Relaxed structures from a DFT study of CN adsorbed on Rh(111) precovered with 5.0 CH3C per nm²

They can include metastable forms and reference structures, such as a clean host or a free molecule. Learned potentials proposed many of the starting structures, and made any amorphous part.

A slab (C11H15NRh64), relaxed in rev-vdW-DF2 with the first 32 atoms held:
91
Lattice="10.7803 0 0 -5.3901 9.336 0 0 0 22.5" pbc="T T F"
Rh 0 1.556 6
Rh 2.695 1.556 6
Rh 5.39 1.556 6
Rh 8.085 1.556 6
Rh -1.347 3.89 6
Rh 1.347 3.89 6
Rh 4.043 3.89 6
Rh 6.738 3.89 6
Rh -2.695 6.224 6
Rh 0 6.224 6
Rh 2.695 6.224 6
Rh 5.39 6.224 6
Rh -4.043 8.558 6
Rh -1.348 8.558 6
Rh 1.348 8.558 6
Rh 4.043 8.558 6
Rh 1.347 0.778 8.2
Rh 4.043 0.778 8.2
Rh 6.738 0.778 8.2
Rh 9.433 0.778 8.2
Rh 0 3.112 8.2
Rh 2.695 3.112 8.2
Rh 5.39 3.112 8.2
Rh 8.085 3.112 8.2
Rh -1.347 5.446 8.2
Rh 1.347 5.446 8.2
Rh 4.043 5.446 8.2
Rh 6.738 5.446 8.2
Rh -2.695 7.78 8.2
Rh 0 7.78 8.2
Rh 2.695 7.78 8.2
Rh 5.39 7.78 8.2
Rh 10.772 0.002 10.352
Rh 1.353 2.333 10.354
Rh 4.039 2.336 10.358
Rh 6.739 2.337 10.365
Rh 9.419 2.329 10.377
Rh 0.002 4.673 10.353
Rh 2.679 4.663 10.368
Rh 5.397 4.668 10.362
Rh 8.079 4.667 10.355
Rh -1.353 7.007 10.38
Rh 1.345 7.003 10.356
Rh 4.049 7.006 10.363
Rh 6.719 6.994 10.409
Rh -2.692 9.33 10.379
Rh -0.012 9.331 10.363
Rh 2.7 9.332 10.365
Rh 8.035 1.537 12.53
Rh 1.29 3.868 12.524
Rh 5.407 1.547 12.619
Rh 0.004 1.582 12.619
Rh 2.682 1.588 12.622
Rh -1.326 3.899 12.622
Rh 4.04 3.911 12.611
Rh 6.751 3.891 12.607
Rh 0.021 6.21 12.622
Rh 2.701 6.229 12.616
Rh 5.31 6.189 12.624
Rh -1.397 8.538 12.642
Rh 1.336 8.596 12.624
Rh 4.04 8.58 12.612
Rh -2.696 6.237 12.708
Rh -4.045 8.564 12.716
C 4.044 2.346 13.827
C 1.35 7.018 13.833
C 10.705 0.065 13.883
C 8.093 4.59 13.879
C -2.672 7.806 13.964
C 5.003 6.024 14.533
C 4.04 2.41 15.316
C 1.399 6.989 15.322
C 10.555 0.143 15.36
C 8.08 4.425 15.356
C -2.597 7.85 15.445
H 9.623 0.674 15.617
H 8.069 3.353 15.617
H 4.402 1.46 15.746
H 3.02 2.603 15.689
H 4.686 3.232 15.67
H 1.076 6.002 15.697
N 4.892 5.962 15.704
H 2.429 7.159 15.68
H 0.739 7.764 15.748
H 0.619 0.695 15.808
H -1.8 4.878 15.807
H 7.184 4.9 15.791
H -1.684 7.344 15.803
H 5.125 8.467 15.8
H -2.575 8.893 15.802
H -3.472 7.347 15.891

A slab (C11H15NRh64), relaxed in rev-vdW-DF2 with the first 32 atoms held:
91
Lattice="10.7803 0 0 -5.3901 9.336 0 0 0 22.5" pbc="T T F"
Rh 0 1.556 6
Rh 2.695 1.556 6
Rh 5.39 1.556 6
Rh 8.085 1.556 6
Rh -1.347 3.89 6
Rh 1.347 3.89 6
Rh 4.043 3.89 6
Rh 6.738 3.89 6
Rh -2.695 6.224 6
Rh 0 6.224 6
Rh 2.695 6.224 6
Rh 5.39 6.224 6
Rh -4.043 8.558 6
Rh -1.348 8.558 6
Rh 1.348 8.558 6
Rh 4.043 8.558 6
Rh 1.347 0.778 8.2
Rh 4.043 0.778 8.2
Rh 6.738 0.778 8.2
Rh 9.433 0.778 8.2
Rh 0 3.112 8.2
Rh 2.695 3.112 8.2
Rh 5.39 3.112 8.2
Rh 8.085 3.112 8.2
Rh -1.347 5.446 8.2
Rh 1.347 5.446 8.2
Rh 4.043 5.446 8.2
Rh 6.738 5.446 8.2
Rh -2.695 7.78 8.2
Rh 0 7.78 8.2
Rh 2.695 7.78 8.2
Rh 5.39 7.78 8.2
Rh 1.348 6.991 10.348
Rh 4.045 6.992 10.35
Rh 0 0.008 10.352
Rh 2.692 0.011 10.363
Rh 5.383 0.008 10.352
Rh 8.082 0.029 10.38
Rh -1.347 2.336 10.368
Rh 1.353 2.333 10.376
Rh 4.035 2.334 10.377
Rh 6.736 2.335 10.367
Rh -2.696 4.678 10.387
Rh -0.014 4.668 10.365
Rh 2.694 4.671 10.389
Rh 5.399 4.666 10.367
Rh -1.346 6.997 10.361
Rh 6.739 6.997 10.358
Rh 8.077 1.571 12.549
Rh -2.707 6.297 12.532
Rh 2.682 6.302 12.528
Rh -0.015 1.535 12.606
Rh 5.394 1.531 12.609
Rh 2.688 1.607 12.636
Rh -0.002 6.216 12.609
Rh 5.377 6.215 12.607
Rh -4.03 8.545 12.62
Rh -1.383 8.543 12.626
Rh 1.357 8.527 12.604
Rh 4.011 8.526 12.605
Rh -1.352 3.894 12.688
Rh 1.346 3.895 12.729
Rh 4.024 3.893 12.721
Rh 6.72 3.89 12.689
C 0.006 9.316 13.823
C 5.362 9.32 13.819
C -0.034 4.748 13.918
C 5.402 4.746 13.914
C 2.685 3.068 13.97
C 8.089 3.069 14.163
C 10.693 0.001 15.308
N 8.074 2.713 15.304
C 0.061 9.332 15.313
C 2.686 2.945 15.45
C -0.119 4.897 15.395
C 5.487 4.895 15.391
H 0.883 0.316 15.73
H 4.483 0.316 15.733
H 6.239 0.689 15.657
H 9.909 0.7 15.65
H -1.014 5.483 15.665
H 6.384 5.478 15.661
H 0.284 8.324 15.702
H 5.073 8.331 15.697
H 1.79 2.403 15.797
H 3.58 2.4 15.796
H 0.773 5.419 15.782
H 4.598 5.42 15.779
H -0.208 3.914 15.885
H 2.687 3.938 15.929
H 5.575 3.911 15.881

A slab (C11H15NRh64), relaxed in rev-vdW-DF2 with the first 32 atoms held:
91
Lattice="10.7803 0 0 -5.3901 9.336 0 0 0 22.5" pbc="T T F"
Rh 0 1.556 6
Rh 2.695 1.556 6
Rh 5.39 1.556 6
Rh 8.085 1.556 6
Rh -1.347 3.89 6
Rh 1.347 3.89 6
Rh 4.043 3.89 6
Rh 6.738 3.89 6
Rh -2.695 6.224 6
Rh 0 6.224 6
Rh 2.695 6.224 6
Rh 5.39 6.224 6
Rh -4.043 8.558 6
Rh -1.348 8.558 6
Rh 1.348 8.558 6
Rh 4.043 8.558 6
Rh 1.347 0.778 8.2
Rh 4.043 0.778 8.2
Rh 6.738 0.778 8.2
Rh 9.433 0.778 8.2
Rh 0 3.112 8.2
Rh 2.695 3.112 8.2
Rh 5.39 3.112 8.2
Rh 8.085 3.112 8.2
Rh -1.347 5.446 8.2
Rh 1.347 5.446 8.2
Rh 4.043 5.446 8.2
Rh 6.738 5.446 8.2
Rh -2.695 7.78 8.2
Rh 0 7.78 8.2
Rh 2.695 7.78 8.2
Rh 5.39 7.78 8.2
Rh 2.699 4.673 10.349
Rh 8.073 4.672 10.347
Rh 2.696 0.012 10.356
Rh 5.387 0.002 10.376
Rh -1.351 2.338 10.367
Rh 1.339 2.331 10.368
Rh 4.05 2.341 10.383
Rh 6.735 2.332 10.354
Rh 5.372 4.648 10.373
Rh 0.009 4.668 10.376
Rh -1.357 7.013 10.354
Rh 1.349 7.001 10.35
Rh 4.04 7.008 10.373
Rh 6.731 7.001 10.384
Rh 2.681 9.331 10.356
Rh 5.387 9.327 10.368
Rh -2.66 6.165 12.54
Rh 8.084 1.532 12.625
Rh -0.05 1.609 12.642
Rh 2.706 1.565 12.619
Rh 5.382 1.562 12.605
Rh -1.333 3.927 12.64
Rh 1.337 3.865 12.638
Rh 3.985 3.936 12.61
Rh 6.745 3.942 12.607
Rh 2.668 6.22 12.608
Rh 5.4 6.246 12.638
Rh -0.054 6.262 12.625
Rh -1.375 8.568 12.617
Rh 1.348 8.572 12.605
Rh 4.08 8.6 12.639
Rh -4.056 8.565 12.713
C 6.727 2.356 13.811
C 1.325 7.014 13.824
C 2.746 0.053 13.885
C -0.019 3.146 13.896
C 5.345 7.76 13.924
C 3.628 4.091 14.518
C 6.705 2.369 15.301
C 1.336 7.011 15.314
C 2.862 0.16 15.365
C 0.014 3.17 15.384
C 5.241 7.648 15.403
H 3.724 0.791 15.64
H 6.703 1.337 15.693
H 5.805 2.891 15.668
H 7.594 2.889 15.696
N 3.442 4.161 15.679
H 1.71 6.044 15.696
H 4.429 6.956 15.683
H 0.323 7.193 15.71
H 2.002 7.806 15.693
H 1.957 0.62 15.796
H -0.643 2.387 15.8
H 1.044 3.017 15.751
H -0.332 4.148 15.762
H 6.178 7.248 15.826
H -2.397 8.498 15.819
H 5.045 8.634 15.86

A slab (C11H15NRh64), relaxed in rev-vdW-DF2 with the first 32 atoms held:
91
Lattice="10.7803 0 0 -5.3901 9.336 0 0 0 22.5" pbc="T T F"
Rh 0 1.556 6
Rh 2.695 1.556 6
Rh 5.39 1.556 6
Rh 8.085 1.556 6
Rh -1.347 3.89 6
Rh 1.347 3.89 6
Rh 4.043 3.89 6
Rh 6.738 3.89 6
Rh -2.695 6.224 6
Rh 0 6.224 6
Rh 2.695 6.224 6
Rh 5.39 6.224 6
Rh -4.043 8.558 6
Rh -1.348 8.558 6
Rh 1.348 8.558 6
Rh 4.043 8.558 6
Rh 1.347 0.778 8.2
Rh 4.043 0.778 8.2
Rh 6.738 0.778 8.2
Rh 9.433 0.778 8.2
Rh 0 3.112 8.2
Rh 2.695 3.112 8.2
Rh 5.39 3.112 8.2
Rh 8.085 3.112 8.2
Rh -1.347 5.446 8.2
Rh 1.347 5.446 8.2
Rh 4.043 5.446 8.2
Rh 6.738 5.446 8.2
Rh -2.695 7.78 8.2
Rh 0 7.78 8.2
Rh 2.695 7.78 8.2
Rh 5.39 7.78 8.2
Rh 5.396 4.666 10.348
Rh 8.076 4.66 10.349
Rh 5.397 0.009 10.361
Rh 1.349 2.342 10.373
Rh 4.037 2.338 10.35
Rh 6.74 2.336 10.389
Rh 9.431 2.33 10.356
Rh -0.002 4.673 10.364
Rh 2.7 4.663 10.385
Rh -1.347 7 10.376
Rh 1.349 6.998 10.358
Rh 4.04 6.995 10.358
Rh 6.728 7.003 10.379
Rh -2.689 9.33 10.37
Rh 2.688 9.332 10.369
Rh 5.381 9.334 10.355
Rh -0.021 1.537 12.544
Rh 8.074 1.523 12.647
Rh 2.661 1.571 12.627
Rh -1.35 3.863 12.595
Rh 1.291 3.873 12.574
Rh 4.068 3.872 12.597
Rh 6.739 3.94 12.629
Rh 5.343 6.208 12.608
Rh 0.032 6.254 12.57
Rh -1.385 8.507 12.63
Rh -4.035 8.575 12.646
Rh 1.277 8.596 12.622
Rh 4.065 8.574 12.627
Rh 5.38 1.555 12.712
Rh -2.703 6.237 12.696
Rh 2.678 6.23 12.669
C 6.761 0.752 13.922
C 3.959 2.377 13.878
C -2.658 4.614 13.872
C 4.064 7.031 13.863
C -2.718 7.83 13.923
C 1.369 5.475 14.109
N 1.109 5.283 15.261
C 6.835 0.661 15.406
C 3.846 2.525 15.355
C -2.575 4.487 15.352
C 4.116 7.028 15.352
C -2.688 7.927 15.407
H 2.929 3.079 15.619
H 8.204 3.425 15.645
H 7.809 0.253 15.72
H -1.636 4.936 15.721
H 4.307 6.008 15.727
H 4.914 7.699 15.711
H -2.779 8.978 15.727
H 6.04 0.002 15.797
H 4.713 3.083 15.752
H 7.35 4.987 15.841
H 3.152 7.354 15.774
H -1.746 7.513 15.806
H 3.821 1.541 15.853
H 6.716 1.656 15.867
H -3.524 7.364 15.854
